Relaxed point defects in ZrTiS4 (P-3m1)

Each is one defect in a periodic cell, named by the atoms that it adds and removes. Nearby atoms may have rearranged, and its site needn't be the most stable one. Unless it was free, the lattice is the bulk crystal's, which may come from another functional.

Ti in place of one S atom (S35Ti10Zr9, charge +4, atomic moments summing to 1.5 μB), loosely relaxed in r2SCAN+rVV10:
54
Lattice="10.6584 0 0 5.3292 9.2304 0 0 0 11.5752" pbc="T T T"
Zr 15.969 9.204 0.109
Zr 1.812 3.104 0.197
Zr 8.812 3.105 0.182
S 3.579 2.011 1.516
S 7.066 2.007 1.521
S 5.313 5.123 1.471
S 8.897 5.166 1.519
S 12.399 5.176 1.518
S 7.122 8.199 1.499
S 10.645 8.199 1.488
S 14.171 8.198 1.506
S 10.643 2.039 1.565
S 3.688 4.173 4.35
S 6.983 4.18 4.335
S 5.341 7.022 4.343
S 5.345 1.051 4.416
S 8.891 7.169 4.425
S 12.467 7.163 4.424
S 1.727 1.067 4.528
S 8.951 1.057 4.501
S 10.675 4.016 4.537
Ti 8.624 3.223 5.527
Ti 5.338 8.937 5.521
Ti 2.06 3.23 5.573
Ti 10.684 6.196 5.722
Ti 8.943 9.206 5.716
Ti 12.405 9.205 5.7
Ti 5.344 3.058 5.88
Ti 3.566 6.168 5.893
Ti 7.149 6.179 5.911
S 3.529 2.075 7.107
S 7.186 2.074 7.094
S 8.883 5.055 7.087
S 12.462 5.076 7.111
S 7.062 8.242 7.083
S 10.679 8.203 7.114
S 14.284 8.251 7.092
S 5.347 5.127 7.181
Ti 10.627 2.033 8.963
S 5.314 1.024 10.044
S 8.854 1.039 10.049
S 1.768 1.062 10.04
S 10.663 4.054 10.046
S 3.483 4.069 10.102
S 7.149 4.079 10.098
S 5.321 7.224 10.081
S 8.882 7.185 10.051
S 12.41 7.174 10.05
Zr 5.317 3.088 11.52
Zr 3.552 6.154 11.542
Zr 8.895 9.215 11.549
Zr 7.082 6.154 11.552
Zr 10.643 6.207 11.561
Zr 12.387 9.213 11.565

Ti in place of one S atom (S35Ti10Zr9, charge +6), loosely relaxed in r2SCAN+rVV10:
54
Lattice="10.6584 0 0 5.3292 9.2304 0 0 0 11.5752" pbc="T T T"
Zr 8.94 9.188 0.013
Zr 12.372 9.184 0.004
Zr 1.844 3.103 0.249
Zr 8.821 3.095 0.236
Zr 5.326 9.149 0.234
S 5.337 5.126 1.435
S 3.605 1.996 1.534
S 7.081 1.987 1.525
S 8.913 5.174 1.511
S 12.424 5.186 1.518
S 7.166 8.188 1.52
S 10.671 8.19 1.514
S 14.156 8.192 1.517
S 10.667 2.041 1.59
S 3.685 4.193 4.328
S 6.959 4.204 4.337
S 5.333 7.017 4.338
S 5.321 1.067 4.422
S 8.856 7.178 4.431
S 12.454 7.173 4.422
S 1.704 1.074 4.499
S 8.934 1.068 4.492
S 10.653 4.036 4.504
Ti 2.043 3.241 5.518
Ti 8.61 3.236 5.505
Ti 5.32 8.938 5.497
Ti 10.655 6.202 5.714
Ti 8.91 9.219 5.705
Ti 12.385 9.21 5.695
Ti 5.329 3.073 5.886
Ti 7.118 6.178 5.936
Ti 14.202 6.175 5.89
S 3.481 2.108 7.092
S 7.176 2.096 7.08
S 8.879 5.052 7.084
S 12.438 5.065 7.089
S 10.652 8.217 7.096
S 7.022 8.269 7.083
S 14.273 8.267 7.077
S 5.32 5.138 7.192
Ti 10.67 2.022 9.03
S 5.327 0.998 10.049
S 8.93 1.048 10.001
S 1.748 1.059 10.026
S 10.682 4.017 10.025
S 8.915 7.192 10.048
S 12.417 7.178 10.039
S 3.478 4.04 10.108
S 7.189 4.045 10.106
S 5.335 7.263 10.098
Zr 5.333 3.08 11.519
Zr 3.569 6.135 11.501
Zr 7.097 6.135 11.497
Zr 10.66 6.202 11.563

Ti in place of one S atom (S35Ti10Zr9, charge +5, atomic moments summing to 0.8 μB), loosely relaxed in r2SCAN+rVV10:
54
Lattice="10.6584 0 0 5.3292 9.2304 0 0 0 11.5752" pbc="T T T"
Zr 1.807 3.118 0.212
Zr 8.812 3.102 0.21
Zr 5.296 9.172 0.209
S 3.569 2.013 1.52
S 7.062 2.004 1.525
S 5.31 5.136 1.464
S 8.895 5.178 1.517
S 12.399 5.191 1.517
S 7.139 8.207 1.506
S 10.646 8.198 1.507
S 14.135 8.199 1.511
S 10.649 2.053 1.586
S 3.689 4.171 4.341
S 6.99 4.181 4.327
S 5.349 7.021 4.335
S 5.347 1.048 4.414
S 8.895 7.171 4.418
S 12.471 7.165 4.417
S 1.733 1.067 4.517
S 8.957 1.055 4.488
S 10.682 4.021 4.521
Ti 8.632 3.224 5.511
Ti 5.342 8.93 5.51
Ti 2.06 3.23 5.56
Ti 10.686 6.197 5.717
Ti 8.94 9.204 5.706
Ti 12.413 9.202 5.688
Ti 5.35 3.055 5.883
Ti 3.566 6.166 5.893
Ti 7.152 6.173 5.91
S 3.531 2.085 7.099
S 7.194 2.083 7.081
S 8.889 5.052 7.08
S 12.469 5.074 7.103
S 7.061 8.237 7.078
S 10.682 8.203 7.103
S 14.293 8.248 7.08
S 5.351 5.127 7.173
Ti 10.627 2.033 8.99
S 5.306 1.025 10.049
S 8.869 1.041 10.039
S 1.739 1.059 10.043
S 10.651 4.066 10.044
S 12.408 7.185 10.045
S 3.474 4.056 10.098
S 7.155 4.063 10.101
S 8.876 7.195 10.054
S 5.319 7.256 10.107
Zr 5.314 3.095 11.533
Zr 3.549 6.137 11.514
Zr 7.077 6.134 11.525
Zr 10.641 6.201 11.551
Zr 8.924 9.201 11.573
Zr 12.356 9.2 11.571
